Relaxed surfaces of Li4Cu2PAs (Pmn21)

Miller indices refer to the conventional cell with roughly a = 7.5 Å, b = 6.7 Å, c = 5.6 Å. A slab's termination, or an adsorbate's site, needn't be the most stable one. Unless it was free, the lattice is the bulk crystal's, which may come from another functional.

A (100) slab (4 As, 8 Cu, 16 Li and 4 P atoms), relaxed in r2SCAN:
32
Lattice="5.4711 0 0 0 6.6177 0 0 0 28.5208" pbc="T T F"
Li 4.633 4.918 7.446
Li 3.385 1.649 7.533
Cu 1.219 0.846 8.539
As 5.399 2.731 8.469
Cu 1.506 4.382 8.526
P 2.877 6.068 8.616
Li 4.405 0.788 10.108
Li 3.847 4.125 10.06
Li 1.12 2.49 10.84
Li 1.664 5.873 10.883
P 0.162 0.65 12.366
Cu 4.149 2.267 12.378
As 2.625 3.953 12.362
Cu 4.195 5.645 12.367
Li 1.106 2.505 13.834
Li 1.681 5.888 13.85
Li 4.416 0.729 14.671
Li 3.842 4.113 14.686
Cu 1.413 4.351 16.143
Cu 1.46 0.973 16.154
As 5.361 2.665 16.158
P 2.898 5.968 16.154
Li 4.4 0.745 17.638
Li 3.855 4.128 17.681
Li 1.669 5.83 18.413
Li 1.111 2.493 18.461
P 0.142 0.549 19.905
Cu 4.242 2.236 19.995
Cu 3.954 5.772 19.982
As 2.663 3.887 20.052
Li 0.649 4.969 20.988
Li 1.897 1.7 21.075

A (101) slab (6 As, 12 Cu, 24 Li and 6 P atoms), relaxed in r2SCAN with the first 16 atoms held:
48
Lattice="6.6177 0 0 0 9.3619 0 0 0 26.1966" pbc="T T F"
Li 4.106 2.166 11.51
Li 2.512 6.846 11.51
As 2.66 0.076 11.892
As 3.958 4.757 11.892
Li 0.731 1.844 11.992
Li 5.886 6.524 11.992
Cu 2.249 3.877 13.114
Cu 4.368 8.558 13.114
Cu 5.639 3.837 13.169
Cu 0.979 8.518 13.169
Li 2.512 1.26 14.229
Li 4.106 5.941 14.229
P 0.646 3.002 14.33
P 5.972 7.683 14.33
Li 5.886 0.905 14.687
Li 0.731 5.586 14.687
Li 2.828 0.731 7.031
Li 3.79 5.412 7.031
As 2.641 3.216 7.357
As 3.977 7.897 7.357
Li 5.808 0.272 7.734
Li 0.809 4.953 7.734
Cu 1.016 2.307 8.703
Cu 4.34 2.445 8.68
Cu 5.601 6.988 8.703
Cu 2.278 7.126 8.68
Li 2.535 4.424 9.79
Li 4.083 9.105 9.79
P 5.965 1.541 9.874
P 0.652 6.222 9.874
Li 5.903 4.111 10.274
Li 0.715 8.792 10.274
Li 2.513 3.647 15.939
Li 4.104 8.328 15.939
As 3.934 1.547 16.355
Li 5.911 3.329 16.433
As 2.684 6.228 16.355
Li 0.706 8.01 16.433
Cu 5.624 0.588 17.603
Cu 2.172 0.74 17.573
Cu 0.994 5.268 17.603
Cu 4.445 5.421 17.573
Li 4.141 2.886 18.516
Li 2.477 7.567 18.516
P 5.992 4.498 18.817
P 0.626 9.179 18.817
Li 0.439 2.292 19.194
Li 6.179 6.973 19.194

A (110) slab (6 As, 12 Cu, 24 Li and 6 P atoms), relaxed in r2SCAN with the first 16 atoms held:
48
Lattice="5.4711 0 0 0 10.0751 0 0 0 28.315" pbc="T T F"
Li 1.074 3.404 12.06
As 2.606 5.464 12.183
Cu 1.444 0.643 12.432
Li 1.654 7.856 12.657
Li 4.389 9.43 13.226
Cu 4.18 6.568 13.451
As 5.341 1.747 13.7
Li 3.81 3.807 13.823
Li 1.654 5.605 14.618
P 0.138 7.635 14.676
Cu 1.375 2.869 14.988
Li 1.074 9.971 15.116
Li 3.81 1.587 15.757
Cu 4.111 8.688 15.885
P 2.874 3.922 16.197
Li 4.389 5.953 16.255
Li 4.248 8.874 6.677
As 2.829 0.886 7.065
Li 0.502 1.895 7.248
Cu 1.437 9.251 7.75
Li 4.647 5.141 8.228
As 0.026 7.513 8.498
Cu 3.859 2.267 8.594
Li 4.007 9.654 9.116
P 0.061 3.249 9.594
Li 1.684 1.19 9.67
Li 1.198 5.605 10.011
Cu 1.359 8.537 10.082
Li 3.905 7.334 10.71
Cu 4.028 4.302 10.806
Li 4.331 1.626 11.329
P 2.872 9.599 11.292
Li 1.134 7.703 17.008
As 2.599 9.853 17.064
Cu 1.52 5 17.53
Li 1.567 2.089 17.694
Cu 4.223 0.879 18.295
Li 4.286 3.7 18.322
Li 3.788 8.228 18.743
As 5.44 6.112 18.847
Li 1.438 9.813 19.279
P 5.467 1.815 19.843
Cu 1.66 7.227 19.944
Li 0.828 4.098 20.163
Cu 4.104 0.174 20.609
Li 4.84 7.469 21.167
P 2.71 8.661 21.23
Li 1.27 0.55 21.643

A (111) slab (6 As, 12 Cu, 24 Li and 6 P atoms), relaxed in r2SCAN with the first 16 atoms held:
48
Lattice="8.5864 0 0 3.4861 8.6887 0 0 0 24.4711" pbc="T T F"
Li 7.709 0.111 10.807
Li 4.739 3.53 10.757
Cu 3.555 6.153 10.782
Li 8.224 7.523 11.348
As 5.619 1.272 11.748
P 1.157 1.171 11.93
Cu 3.32 1.204 11.872
Li 7.709 2.685 12.236
Li 1.869 3.67 12.18
Cu 6.086 5.181 12.534
As 8.362 5.215 12.472
P 3.896 5.116 12.65
Li 4.739 7.562 12.995
Li 4.738 2.902 13.606
Li 10.455 6.28 13.629
Cu 5.976 0.181 13.714
Li 8.331 5.608 7.182
Li 2.448 1.941 7.429
Cu 4.762 0.749 7.562
Li 7.908 0.851 7.882
As 8.979 3.261 8.012
P 4.553 2.98 8.059
Cu 6.686 3.182 8.135
Li 5.309 5.716 8.106
Li 2.605 4.604 8.436
P 7.363 7.509 8.486
As 3.217 7.16 8.738
Cu 9.54 7.453 8.728
Li 4.359 1.057 9.697
Li 8.233 5.001 9.871
Li 5.3 8.233 9.881
Cu 9.474 2.249 10.016
Li 1.242 1.394 14.509
Cu 8.644 4.076 14.459
Li 7.739 6.827 14.544
Li 4.934 5.364 14.734
P 9.792 7.866 15.632
Cu 3.366 7.64 15.742
Li 6.964 1.682 15.971
As 5.654 7.605 15.971
Cu 2.66 3.166 16.249
Li 4.288 0.608 16.335
P 9.065 3.108 16.354
As 4.898 3.305 16.391
Li 10.101 5.527 16.518
Li 7.064 4.438 16.872
Cu 4.703 5.623 16.933
Li 1.206 0.919 17.26
